Relaxed structures: Tl3Ti on amorphous HfO2

The learned potential PET-MAD made the oxide and the electrode by melting and quenching. DFT then relaxed the atoms toward forces of 0.1 eV/Å.

A periodic stack of oxide and electrode (Hf42O84Ti12Tl35), relaxed in r2SCAN:
173
Lattice="10.5 0 0 0 10.5 0 0 0 26.9981" pbc="T T T"
O 8.979 2.53 0.192
Hf 3.966 5.101 0.169
Hf 5.536 10.031 0.356
O 7.045 8.624 0.905
O 1.313 1.672 1.024
Hf 6.94 6.469 1.023
O 0.228 7.236 1.195
O 0.695 4.166 1.649
O 5.587 5.104 1.582
O 9.057 0.212 1.68
O 3.446 3.709 1.682
O 3.216 6.306 1.748
O 4.601 8.917 1.778
O 1.896 9.438 1.791
Hf 10.347 9.085 2.045
O 6.067 0.534 2.147
O 8.581 5.943 2.251
Hf 0.03 5.738 2.603
Hf 1.966 2.753 2.667
Hf 3.163 8.086 2.849
O 6.531 7.11 2.966
Hf 6.791 9.09 3.012
Hf 4.315 4.895 3.168
O 8.848 8.361 3.257
O 2.932 1.157 3.531
Hf 9.066 1.323 3.47
O 1.21 7.124 3.609
Hf 4.936 1.143 3.695
O 0.246 2.515 3.735
O 5.276 3.183 3.792
O 0.035 10.223 3.758
O 2.558 4.191 4.093
O 4.194 6.73 4.173
O 7.786 0.017 4.309
O 7.978 2.815 4.281
Hf 8.085 6.551 4.3
O 5.197 9.685 4.277
O 9.631 5.084 4.358
O 2.483 9.054 4.666
Hf 1.453 0.411 5.118
O 6.572 5.477 5.172
O 7.226 8.268 5.221
Hf 9.179 9.408 5.478
O 9.856 1.207 5.575
O 5.712 1.356 5.599
Hf 6.359 3.37 5.601
Hf 9.688 3.355 5.552
O 9.745 7.442 5.552
Hf 1.315 7.621 5.584
O 2.258 1.964 6.03
Hf 4.748 6.431 6.067
Hf 6.167 9.83 6.149
Hf 2.479 3.918 6.21
O 4.553 4.383 6.162
O 2.7 6.314 6.347
O 0.631 9.457 6.319
O 0.595 4.262 6.548
O 8.079 3.584 6.801
O 4.927 8.325 6.912
O 8.034 9.904 7.071
Ti 7.667 3.623 8.683
Tl 5.67 1.57 8.803
Tl 7.456 6.578 8.78
Ti 5.205 8.595 8.815
Ti 7.51 9.773 8.905
Tl 2.971 3.127 9.016
Tl 1.303 7.395 9.543
Tl 10.331 4.467 9.657
Tl 9.163 1.396 10.002
Tl 3.079 10.057 10.129
Tl 5.04 6.039 10.53
Tl 8.848 8.562 11.179
Tl 1.189 1.704 11.391
Tl 6.877 3.174 11.445
Ti 4.077 2.334 11.509
Tl 2.345 5.011 11.547
Tl 5.87 10.285 11.462
Tl 7.83 6.005 12.425
Tl 1.014 8.886 12.38
Tl 4.269 7.775 13.009
Ti 4.855 4.593 13.127
Ti 3.266 0.104 13.217
Tl 10.268 4.237 13.328
Tl 8.25 0.442 13.377
Ti 5.299 1.793 13.804
Ti 2.668 2.829 13.816
Tl 0.508 1.008 14.553
Tl 7.551 3.362 14.931
Tl 2.407 5.687 14.904
Tl 6.109 6.394 15.182
Tl 9.379 8.339 15.329
Tl 2.159 8.678 15.354
Tl 5.275 9.855 15.416
Ti 3.098 1.202 16.023
Tl 4.647 3.601 15.958
Tl 9.506 5.531 16.311
Tl 7.959 0.344 16.579
Tl 1.143 3.213 16.846
Tl 0.416 10.227 17.423
Tl 6.772 8.114 17.687
Tl 8.69 2.955 17.927
Tl 3.222 6.411 18.025
Ti 5.094 1.383 18.077
Tl 3.608 9.335 18.079
Tl 6.313 4.99 18.435
Ti 3.495 3.539 18.605
Ti 2.346 1.158 19.004
O 6.113 1.113 19.751
O 0.467 1.591 20.143
O 8.743 9.926 20.282
O 0.386 4.854 20.585
O 6.122 8.508 20.593
O 3.399 3.848 20.682
Hf 4.625 2.018 20.828
Hf 0.07 10.241 20.776
Hf 1.41 3.213 20.868
O 7.862 6.016 20.865
O 5.123 6.086 20.94
Hf 6.94 10.206 20.964
O 2.755 1.254 21.135
O 1.762 9.197 21.462
Hf 9.492 5.545 21.773
O 5.689 3.449 21.92
Hf 6.531 7.094 21.87
O 10.071 7.712 21.93
O 5.016 0.27 22.132
Hf 4.283 5.02 22.287
O 9.053 3.56 22.444
O 7.477 1.014 22.488
Hf 3.157 10.322 22.605
O 10.319 0.25 22.694
O 2.46 5.788 22.66
Hf 1.498 7.577 22.671
O 1.241 3.042 22.923
O 7.302 8.972 22.921
Hf 7.25 2.917 22.997
O 8.18 6.471 23.444
O 3.277 8.448 23.401
O 5.208 6.507 23.531
O 0.161 5.795 23.582
Hf 10.252 1.915 23.769
Hf 9.137 8.265 23.79
O 3.65 3.785 23.897
Hf 6.865 0.078 24.289
O 2.896 0.852 24.256
O 0.688 8.336 24.311
Hf 1.72 4.627 24.35
O 5.833 1.934 24.465
O 7.359 4.18 24.546
O 8.362 1.802 24.692
O 10.267 3.642 24.944
Hf 4.298 7.611 25.014
O 8.556 9.783 25.047
Hf 9.025 5.393 25.067
Hf 3.956 2.289 25.221
O 5.479 9.329 25.318
O 2.83 6.142 25.519
O 9.304 7.307 25.632
O 0.381 1.223 25.663
O 2.373 3.464 26.065
Hf 7.14 3.061 26.182
O 0.479 5.408 26.22
Hf 0.843 7.43 26.244
O 2.624 8.649 26.218
O 6.976 0.81 26.535
O 5.17 3.513 26.471
Hf 9.094 0.507 26.614
O 5.274 6.627 26.551
O 3.887 0.745 26.843
O 7.873 5.02 26.777
Hf 0.428 3.212 26.872
O 0.065 9.487 26.964
Hf 1.999 10.441 26.951

A periodic stack of oxide and electrode (Hf42O84Ti12Tl35), relaxed in r2SCAN:
173
Lattice="10.5 0 0 0 10.5 0 0 0 26.3781" pbc="T T T"
O 4.322 0.944 0.095
Hf 7.43 0.024 0.247
O 0.541 0.91 0.216
O 9.228 7.639 0.172
O 6.939 1.966 0.624
Hf 2.334 7.222 0.637
O 3.607 8.797 0.598
O 0.907 5.588 0.771
O 4.519 3.081 1.464
O 4.064 6.476 1.521
O 7.01 7.106 1.599
O 8.964 10.053 1.618
O 9.429 3.211 1.699
Hf 5.273 8.307 1.736
O 2.351 0.395 1.889
O 1.158 8.28 1.964
O 6.259 10.194 2.011
O 6.524 4.697 2.101
Hf 4.398 1.061 2.178
Hf 10.442 1.317 2.161
Hf 9.626 8.073 2.164
Hf 7.511 2.973 2.522
Hf 4.389 4.786 2.537
Hf 0.266 4.613 2.556
O 9.283 6.104 2.589
O 2.431 4.776 3.026
O 4.133 9.542 3.03
O 0.92 2.745 3.148
O 8.667 1.43 3.379
Hf 7.293 6.173 3.495
Hf 2.071 9.474 3.515
O 6.049 1.682 3.59
O 5.697 7.575 3.704
O 8.215 8.391 3.652
O 0.458 0.188 3.844
O 3.478 1.991 3.76
Hf 7.435 10.37 3.806
O 8.027 4.182 4.069
O 5.282 5.077 4.311
O 2.82 7.676 4.346
O 0.229 7.967 4.263
O 0.369 4.891 4.645
Hf 2.209 3.322 4.774
Hf 4.538 8.459 5.145
O 5.902 10.048 5.13
O 3.175 10.179 5.186
Hf 4.575 1.145 5.298
Hf 1.5 6.481 5.321
O 8.233 6.443 5.389
O 8.598 10.118 5.468
Hf 9.271 8.194 5.609
Hf 10.279 0.907 5.725
O 2.764 5.035 5.814
O 1.371 2.042 5.931
O 4.139 2.952 6.008
Hf 8.523 4.318 6.004
O 9.138 2.474 6.213
Hf 4.872 4.811 6.265
O 4.73 6.92 6.5
O 6.734 4.262 6.73
O 0.233 7.11 6.757
O 0.295 9.721 6.758
Ti 1.047 8.42 7.909
Tl 4.287 10.25 8.027
Ti 3.979 7.432 8.219
Tl 6.984 1.452 8.397
Tl 7.046 8.258 8.479
Tl 9.363 5.51 8.86
Tl 3.475 4.604 9.175
Tl 9.717 8.331 10.092
Tl 0.256 0.856 10.225
Tl 4.153 1.765 10.418
Tl 2.646 9.266 10.362
Tl 6.308 4.131 10.604
Tl 1.726 6.402 10.843
Tl 5.271 7.356 10.817
Tl 7.535 1.408 11.452
Tl 9.738 3.681 11.557
Tl 8.201 6.294 11.973
Ti 5.338 9.946 12.107
Tl 2.168 3.325 12.243
Ti 8.312 9.243 12.371
Ti 0.672 8.674 12.619
Ti 2.689 0.252 12.852
Tl 4.527 5.236 13.149
Ti 3.403 8.202 13.082
Tl 5.104 2.151 13.526
Tl 10.323 0.889 13.575
Ti 6.258 7.85 13.698
Tl 7.823 3.512 14.249
Tl 1.216 6.012 14.179
Tl 7.476 10.452 14.749
Tl 9.237 7.761 14.759
Ti 4.619 9.97 14.881
Tl 1.673 9.38 15.381
Tl 2.719 1.922 15.621
Tl 0.059 3.561 15.581
Tl 3.669 7.069 15.873
Tl 5.713 4.87 16.087
Tl 5.998 1.49 16.656
Tl 9.915 0.579 16.799
Tl 6.3 8.14 16.832
Tl 8.671 6.087 17.179
Tl 2.611 4.481 17.553
Tl 3.768 10.04 17.699
Ti 7.697 3.447 17.839
Tl 0.969 7.273 17.786
Ti 5.272 3.307 18.659
Ti 6.135 5.958 18.872
O 8.777 2.647 19.424
O 6.82 9.936 19.635
O 1.777 2.468 19.849
O 4.743 7.155 19.932
Hf 7.197 1.291 20.037
O 5.025 1.848 20.021
O 4.978 4.427 20.343
Hf 2.927 0.88 20.37
Hf 8.239 4.512 20.493
O 7.205 6.285 20.525
Hf 5.324 8.972 20.526
O 0.991 0.17 20.606
O 2.001 5.723 20.648
Hf 0.058 2.217 20.699
O 10.229 4.304 20.77
Hf 3.806 5.876 21.183
O 9.533 7.493 21.23
O 3.753 9.781 21.232
O 8.973 0.765 21.316
O 7.272 3.289 21.712
Hf 10.418 9.352 21.679
Hf 0.411 5.984 21.824
O 6.296 0.928 21.913
Hf 5.173 2.85 21.859
O 1.423 7.98 21.927
O 3.387 1.917 22.147
Hf 7.761 7.158 22.315
O 6.096 8.455 22.381
O 8.784 5.348 22.553
O 0.627 2.199 22.66
O 3.861 4.339 22.667
O 8.658 9.203 22.873
O 3.793 6.952 22.974
Hf 7.803 0.616 23.133
O 6.278 5.58 23.152
O 1.269 4.865 23.296
Hf 2.321 3.039 23.521
O 0.517 9.834 23.575
Hf 7.588 4.103 23.817
Hf 2.188 8.064 23.786
O 8.679 2.27 23.946
O 5.904 2.774 23.887
O 0.147 7.015 23.946
Hf 4.517 5.469 24.342
O 7.795 7.579 24.425
Hf 5.507 8.804 24.377
O 3.608 9.378 24.411
O 6.478 0.081 24.603
O 2.161 1.294 24.654
Hf 0.054 1.435 24.656
Hf 9.652 8.595 24.792
O 0.606 3.312 25.141
O 3.634 3.737 25.138
O 8.986 0.015 25.201
Hf 0.343 5.245 25.18
O 2.553 6.415 25.154
O 8.792 5.111 25.281
O 5.377 6.985 25.337
O 6.256 4.608 25.593
O 1.317 8.687 25.693
Hf 5.233 2.719 25.867
Hf 7.323 6.479 26.08
Hf 2.47 10.463 26.176
O 6.378 8.851 26.331

A periodic stack of oxide and electrode (Hf42O84Ti12Tl35), relaxed in r2SCAN:
173
Lattice="10.5 0 0 0 10.5 0 0 0 27.097" pbc="T T T"
Hf 2.372 10.26 0.09
O 0.805 1.043 0.203
Hf 0.723 4.727 0.442
O 7.292 3.246 0.7
Hf 5.742 9.716 0.696
O 9.635 6.248 1.008
O 7.053 5.83 1.126
O 4.303 2.973 1.213
O 9.884 3.375 1.205
O 1.669 6.409 1.317
O 3.889 0.308 1.536
O 4.23 6.337 1.45
O 7.219 8.311 1.452
Hf 9.885 1.169 1.571
O 9.589 9.581 1.637
Hf 6.075 2.051 1.798
O 1.751 9.568 1.948
O 6.987 0.257 2.036
O 2.045 4.057 1.968
Hf 0.443 8.026 1.95
Hf 8.319 4.513 2.056
O 4.935 8.712 2.302
Hf 5.931 6.89 2.501
O 1.038 1.532 2.66
Hf 2.999 2.477 2.92
Hf 2.869 5.71 3.022
O 7.682 2.756 3.085
Hf 3.349 9.467 3.236
Hf 8.092 9.481 3.21
O 5.012 1.8 3.512
O 2.075 7.735 3.474
O 9.525 5.075 3.588
O 6.839 5.266 3.554
O 9.373 0.653 3.652
O 9.749 7.89 3.657
O 3.846 4.074 3.982
O 7.156 7.884 3.975
O 4.514 6.645 4.069
O 2.908 0.71 4.185
Hf 0.744 0.984 4.609
O 1.615 2.932 4.652
O 1.609 5.524 4.651
O 7.077 0.216 4.79
Hf 8.386 6.419 4.778
Hf 8.052 1.989 4.899
O 4.517 9.328 5.063
Hf 4.957 0.907 5.305
Hf 1.081 7.59 5.314
O 0.901 9.604 5.266
Hf 10.484 4.293 5.434
Hf 6.104 4.551 5.36
O 8.237 4.277 5.604
O 9.917 2.207 5.655
O 6.302 2.536 5.773
Hf 2.921 3.88 6.004
O 6.675 6.386 6.005
O 10.004 6.42 5.978
Hf 4.654 7.4 5.953
O 3.751 2.127 6.33
O 2.74 7.464 6.345
O 4.453 5.173 6.372
O 1.216 4.207 6.967
Tl 4.729 9.348 8.62
Tl 2.468 1.051 9.188
Tl 5.438 6.409 9.187
Tl 10.246 2.946 9.341
Tl 9.633 9.25 9.407
Tl 6.808 1.077 9.465
Tl 3.46 3.954 9.769
Tl 1.411 6.594 10.171
Tl 6.591 3.935 10.643
Tl 7.268 8.867 11.411
Tl 8.972 5.638 11.476
Tl 1.467 9.553 11.451
Tl 4.59 0.386 11.599
Tl 4.248 7.608 11.78
Tl 9.679 1.239 11.993
Tl 1.002 4.089 12.333
Tl 4.242 4.266 12.735
Ti 1.945 1.498 13.31
Ti 6.433 6.157 13.311
Tl 7.271 2.527 13.458
Tl 1.416 6.954 13.66
Ti 3.158 9.548 13.882
Tl 8.92 7.612 13.963
Ti 5.824 8.831 13.995
Ti 0.44 9.848 14.381
Tl 4.633 1.544 14.639
Ti 4.16 6.788 14.691
Ti 2.55 3.809 14.997
Tl 10.288 2.392 15.214
Tl 8.139 10.213 15.321
Ti 5.422 4.43 15.462
Tl 8.524 4.81 15.492
Ti 2.142 0.826 15.919
Ti 6.591 6.938 15.949
Tl 1.895 8.46 16.659
Tl 4.84 9.334 16.708
Tl 7.056 2.088 16.902
Tl 1.061 5.322 16.878
Tl 3.718 2.846 17.405
Tl 9.274 7.418 17.459
Tl 4.111 6.107 17.554
Tl 10.269 0.261 17.656
Tl 6.954 4.942 18.349
Tl 7.36 9.719 18.564
Tl 3.017 0.235 18.933
Ti 1.835 7.103 19.302
Ti 2.35 4.332 19.409
O 0.42 7.325 20.593
O 3.081 7.897 20.564
O 1.005 3.598 20.656
O 3.75 4.232 20.652
O 5.902 6.559 20.784
O 0.417 0.089 21.023
O 6.192 3.149 21.259
O 8.367 8.732 21.298
O 5.346 9.705 21.256
Hf 3.877 6.194 21.369
Hf 7.024 5.014 21.484
Hf 0.494 5.471 21.501
Hf 0.444 1.905 21.731
O 8.992 5.155 21.692
O 9.009 1.997 21.754
Hf 6.561 8.257 21.816
Hf 10.297 8.886 21.81
Hf 3.427 9.513 21.773
O 2.841 1.403 22.093
Hf 4.261 3.025 22.256
Hf 7.244 2.067 22.623
O 2.289 5.669 22.56
O 5.002 4.918 22.834
O 4.558 7.725 22.83
O 1.644 8.931 22.855
O 7.196 6.411 23.104
O 5.334 1.775 23.301
O 0.306 4.239 23.325
O 10.293 6.926 23.336
O 7.465 3.879 23.529
O 0.715 1.635 23.734
O 6.76 9.116 23.698
O 9.698 9.553 23.715
O 3.905 10.007 23.824
Hf 9.183 5.287 24.033
Hf 2.702 1.057 24.143
O 3.148 3.288 24.145
O 7.753 1.159 24.379
Hf 1.841 5.028 24.456
Hf 6.047 5.386 24.521
Hf 5.024 8.581 24.631
Hf 0.759 8.336 24.763
O 2.367 7.042 24.904
Hf 8.213 9.777 24.983
O 1.526 10.237 25.225
O 9.107 3.371 25.444
O 7.797 5.863 25.549
O 4.937 6.695 25.507
Hf 10.457 1.93 25.583
O 5.603 3.695 25.641
O 0.202 5.59 25.623
O 9.392 8.343 25.937
Hf 7.319 2.463 25.955
O 3.355 1.314 26.064
O 1.35 3.267 26.117
O 6.69 8.848 26.154
Hf 3.779 3.216 26.392
O 2.863 5.042 26.418
O 8.863 0.974 26.612
O 4.069 8.957 26.587
Hf 3.135 7.015 26.868
O 1.466 8.351 26.901
O 6.039 1.118 26.951
Hf 8.14 7.165 27.053

A periodic stack of oxide and electrode (Hf42O84Ti12Tl35), relaxed in r2SCAN:
173
Lattice="10.5 0 0 0 10.5 0 0 0 26.6931" pbc="T T T"
Hf 6.023 4.531 0.012
Hf 1.797 10.044 0.019
O 10.308 0.18 0.205
Hf 3.795 1.949 0.225
Hf 3.556 7.175 0.213
O 5.438 0.527 0.256
O 1.829 1.483 0.648
Hf 7.834 7.318 0.672
O 9.528 5.967 0.991
O 3.487 9.077 1.004
O 7.934 10.408 0.995
O 4.654 5.742 1.121
O 9.54 2.929 1.233
O 1.808 6.521 1.335
O 5.497 2.987 1.476
Hf 7.503 1.853 1.614
O 7.143 5.462 1.676
O 6.032 7.962 1.693
Hf 5.244 9.828 1.852
Hf 9.707 9.756 2.124
O 3.695 1.142 2.208
O 1.272 9.832 2.202
Hf 9.052 4.623 2.374
O 8.554 8.056 2.506
O 3.031 3.961 2.594
O 6.21 0.868 2.957
O 9.053 0.876 3.042
Hf 5.653 6.12 2.995
O 7.765 3.205 3.101
Hf 2.111 5.655 3.196
Hf 4.479 2.869 3.261
O 0.318 4.498 3.42
O 3.793 6.736 3.557
Hf 2.483 0.207 3.655
O 4.415 9.603 3.703
O 8.216 5.61 4.122
O 5.635 4.359 4.154
O 9.932 9.194 4.213
O 1.165 1.488 4.399
O 6.107 7.414 4.515
Hf 8.105 7.835 4.463
O 4.027 1.552 4.738
O 1.377 6.819 4.847
O 7.498 9.763 4.947
Hf 5.712 0.384 4.998
Hf 0.737 3.314 5.028
Hf 8.989 0.682 5.061
Hf 7.506 3.822 5.095
O 2.443 4.435 5.111
Hf 4.163 8.144 5.246
O 2.308 9.31 5.196
O 9.311 2.774 5.288
O 7.002 1.846 5.532
Hf 0.468 8.664 5.885
O 9.118 7.462 6.127
O 5.049 9.551 6.29
Hf 2.058 5.864 6.494
O 10.121 10.358 6.496
O 0.263 4.637 6.643
O 3.742 6.828 6.633
O 7.792 4.822 6.939
Hf 9.547 5.982 7.442
O 0.762 7.224 7.411
Tl 2.333 1.81 7.995
Ti 7.083 4.797 8.739
Tl 6.806 10.068 8.731
Tl 4.97 2.856 9.417
Tl 4.685 6.331 9.431
Tl 0.109 0.164 9.52
Tl 8.27 2.228 9.655
Tl 1.794 5.214 9.787
Tl 7.769 7.401 9.81
Tl 3.278 0.193 10.629
Tl 9.297 4.959 10.673
Tl 0.812 2.737 11.617
Tl 5.409 8.371 11.617
Tl 6.132 1.053 11.715
Tl 8.952 9.471 11.687
Tl 6.333 4.791 11.751
Tl 0.408 7.001 12.237
Tl 3.664 2.965 12.643
Tl 3.271 6.282 12.571
Ti 7.939 7.008 13.059
Tl 1.331 10.498 13.246
Tl 8.79 1.868 13.289
Ti 4.228 10.304 13.595
Ti 6.863 9.492 13.907
Ti 5.246 7.418 14.488
Ti 9.835 8.719 14.548
Ti 5.827 1.891 14.598
Tl 6.941 4.718 14.775
Tl 0.847 3.267 15.121
Tl 9.873 5.845 15.128
Ti 3.184 1.557 15.503
Tl 3.747 4.537 15.494
Tl 2.485 8.3 15.573
Ti 7.729 7.635 15.832
Ti 5.082 10.084 16.046
Tl 8.067 0.267 16.076
Tl 0.544 0.363 16.36
Tl 8.584 3.081 17.063
Tl 5.272 2.449 17.446
Tl 1.505 5.628 17.393
Tl 5.515 6.075 17.388
Ti 10.456 8.023 17.427
Tl 6.566 8.933 18.189
Tl 3.117 10.39 18.186
Tl 8.595 6.032 18.304
Tl 1.844 2.76 18.524
O 0.316 8.624 19.297
O 9.602 1.219 19.423
Ti 6.749 3.99 19.459
Hf 0.5 0.011 20.044
O 6.189 2.142 20.315
O 8.217 3.497 20.612
O 2.27 5.769 20.563
Hf 0.509 6.926 20.59
O 4.638 7.953 20.583
Hf 8.043 1.36 20.702
O 6.241 5.304 20.822
O 3.879 3.903 21.018
Hf 4.312 6.056 21.011
O 9.009 7.326 21.121
O 6.89 9.992 21.144
O 3.904 0.612 21.281
O 9.468 10.196 21.423
Hf 1.873 3.891 21.542
O 10.379 5.187 21.586
Hf 8.214 5.376 21.6
Hf 4.933 9.487 21.772
O 1.317 0.561 21.861
Hf 4.891 2.341 21.865
O 1.263 7.85 22.094
Hf 8.118 8.76 22.287
O 8.335 1.647 22.647
O 0.464 2.896 22.81
O 4.13 6.49 22.939
O 7.425 6.799 22.924
Hf 10.217 0.889 23.137
O 3.113 2.685 23.058
O 6.016 3.224 23.218
O 1.992 5.064 23.212
O 3.326 9.123 23.195
Hf 2.796 0.58 23.366
O 4.946 0.712 23.436
O 8.498 4.352 23.449
O 6.174 8.888 23.362
Hf 2.28 7.34 23.729
Hf 10.434 4.675 23.784
O 9.168 9.567 23.832
Hf 7.535 2.603 24.331
O 0.238 6.639 24.321
O 1.142 0.366 24.549
Hf 6.143 7.013 24.474
Hf 3.444 4.244 24.578
O 7.151 0.67 24.964
O 9.516 1.82 24.973
O 5.068 5.422 25.095
Hf 5.427 10.084 25.053
O 4.628 8.101 25.425
O 3.439 0.376 25.526
O 2.59 5.968 25.499
O 4.824 3.115 25.671
Hf 8.693 10.032 25.742
O 2.313 3.174 25.779
O 0.087 4.46 25.771
O 1.794 8.228 25.752
O 7.128 8.612 25.774
O 7.285 6.037 25.875
Hf 0.307 2.476 26.44
O 7.416 3.064 26.383
Hf 0.464 6.536 26.355
O 9.594 8.251 26.688

A periodic stack of oxide and electrode (Hf42O84Ti12Tl35), relaxed in r2SCAN:
173
Lattice="10.5 0 0 0 10.5 0 0 0 27.531" pbc="T T T"
Hf 4.885 10.325 0.011
Hf 6.19 4.091 0.186
Hf 1.53 1.335 0.323
O 8.108 5.255 0.404
Hf 8.147 0.917 0.657
O 10.028 1.872 0.727
Hf 0.273 8.428 0.71
O 5.594 2.454 1.199
O 1.452 10.005 1.29
O 9.223 9.698 1.521
O 6.538 10.457 1.516
O 1.811 7.564 1.733
O 2.511 5.111 1.805
O 7.344 7.418 1.844
O 4.22 9.512 1.832
O 10.129 4.546 1.886
O 8.066 2.217 2.245
O 1.558 2.104 2.29
O 6.406 4.657 2.262
O 9.944 7.087 2.26
Hf 8.254 5.469 2.489
Hf 10 2.7 2.684
Hf 2.573 9.052 2.908
Hf 1.15 5.935 2.98
Hf 5.977 2.828 3.063
Hf 8.6 8.504 3.07
O 4.383 1.293 3.297
Hf 5.617 10.226 3.327
Hf 2.658 2.206 3.965
O 8.601 4.002 3.963
O 1.867 0.074 4.073
O 1.523 3.986 4.084
O 8.082 6.637 4.144
O 1.865 7.496 4.249
O 4.281 9.011 4.336
O 7.223 9.337 4.27
O 6.736 1.49 4.424
O 9.804 1.652 4.374
O 4.418 3.511 4.378
O 9.847 8.992 4.672
O 0.056 5.767 4.925
Hf 0.442 0.318 5.513
O 5.238 6.255 5.478
Hf 8.225 2.305 5.552
Hf 8.622 5.442 5.668
O 1.649 2.032 5.775
O 7 4.07 5.97
Hf 0.758 7.541 6.034
Hf 4.625 7.981 6.002
Hf 1.086 4.13 6.102
Hf 4.952 4.422 6.067
Hf 8.181 9.076 6.212
O 8.87 0.493 6.367
O 9.59 3.7 6.416
O 3.006 4.689 6.574
O 9.048 7.263 6.587
O 6.287 8.761 6.675
O 0.753 9.379 6.799
O 2.852 7.561 6.866
O 0.894 5.913 7.31
Ti 2.665 6.109 8.064
Tl 4.531 2.2 8.381
Tl 7.429 1.445 8.885
Tl 1.622 3.047 9.209
Tl 5.085 5.285 9.311
Tl 5.626 9.352 9.27
Tl 8.791 8.704 9.373
Tl 0.976 7.656 10.234
Tl 9.952 1.226 10.384
Tl 2.934 0.042 10.544
Ti 3.684 7.581 10.558
Tl 6.862 3.68 11.071
Tl 9.883 4.659 11.154
Tl 2.535 5.074 11.328
Tl 6.969 7.05 11.258
Ti 4.032 2.717 11.493
Tl 5.97 0.682 11.748
Ti 1.425 2.38 12.237
Ti 9.67 7.363 12.522
Tl 8.342 9.797 12.526
Ti 5.105 5.512 12.754
Tl 0.919 9.972 12.891
Ti 2.175 7.362 12.995
Tl 4.723 8.438 13.236
Tl 9.015 2.296 13.424
Ti 7.935 5.122 13.379
Ti 3.52 0.939 13.466
Ti 5.859 2.929 13.738
Ti 3.249 3.743 13.884
Tl 0.483 4.897 14.152
Ti 7.383 7.522 14.334
Tl 6.224 10.402 14.966
Tl 1.292 1.896 15.308
Tl 10.33 7.908 15.255
Tl 5.812 5.215 15.564
Tl 3.011 6.231 15.56
Tl 2.851 9.399 15.644
Tl 9.403 0.188 16.06
Tl 4.418 2.209 16.26
Tl 8.842 5.644 16.417
Tl 7.801 2.895 16.457
Tl 6.36 7.771 17.278
Tl 0.922 4.122 17.534
Tl 1.417 7.471 18.041
Tl 6.728 0.348 18.1
Tl 3.197 0.362 18.391
Tl 4.21 4.76 18.43
O 7.352 5.074 20.125
Hf 7.31 6.836 20.964
O 2.518 2.024 21.087
O 8.777 8.274 21.09
O 5.399 7.19 21.227
O 7.533 1.546 21.322
O 0.25 6.294 21.382
O 10.478 10.192 21.419
Hf 1.986 0.145 21.466
Hf 7.633 3.626 21.52
O 9.566 3.666 21.527
O 2.162 8.6 21.487
O 5.321 2.992 21.709
O 6.461 9.654 21.745
O 4.066 10.415 21.729
Hf 0.226 8.131 21.96
Hf 8.466 10.276 22.071
O 2.686 4.924 22.159
Hf 5.721 1.036 22.291
Hf 0.589 4.603 22.304
Hf 4.608 8.577 22.33
Hf 3.426 3.046 22.485
O 7.62 5.79 22.608
O 1.324 2.87 23.231
O 1.794 0.132 23.514
O 9.319 1.097 23.523
O 7.547 3.424 23.561
O 8.658 8.974 23.624
O 4.367 1.659 23.788
O 6.948 0.61 23.857
O 3.295 7.864 23.916
Hf 3.001 5.742 24.044
O 0.584 8.099 23.975
O 0.892 5.509 24.126
O 5.087 5.983 24.141
O 5.527 8.892 24.126
Hf 0.456 1.556 24.369
Hf 7.01 5.292 24.426
O 3.39 3.855 24.546
Hf 2.033 9.232 25.031
Hf 7.339 9.39 24.983
Hf 7.789 2.076 25.11
O 7.122 7.253 25.223
Hf 10.319 6.787 25.428
O 9.739 2.768 25.472
O 8.858 5.301 25.469
O 6.182 3.614 25.57
Hf 4.875 7.513 25.598
Hf 4.42 2.464 25.685
O 1.107 0.426 26.012
O 3.128 6.315 26.029
O 8.329 0.282 26.214
O 5.868 1.06 26.238
O 3.713 9.179 26.258
O 1.101 8.177 26.444
O 9.18 7.87 26.857
O 6.178 8.808 26.861
O 0.498 5.677 26.976
O 5.726 6.068 27.014
O 1.343 3.29 27.109
Hf 9.746 3.997 27.07
O 3.442 1.273 27.152
O 7.867 2.813 27.171
O 4.172 3.904 27.173
Hf 2.484 4.94 27.42
Hf 7.384 7.162 27.41
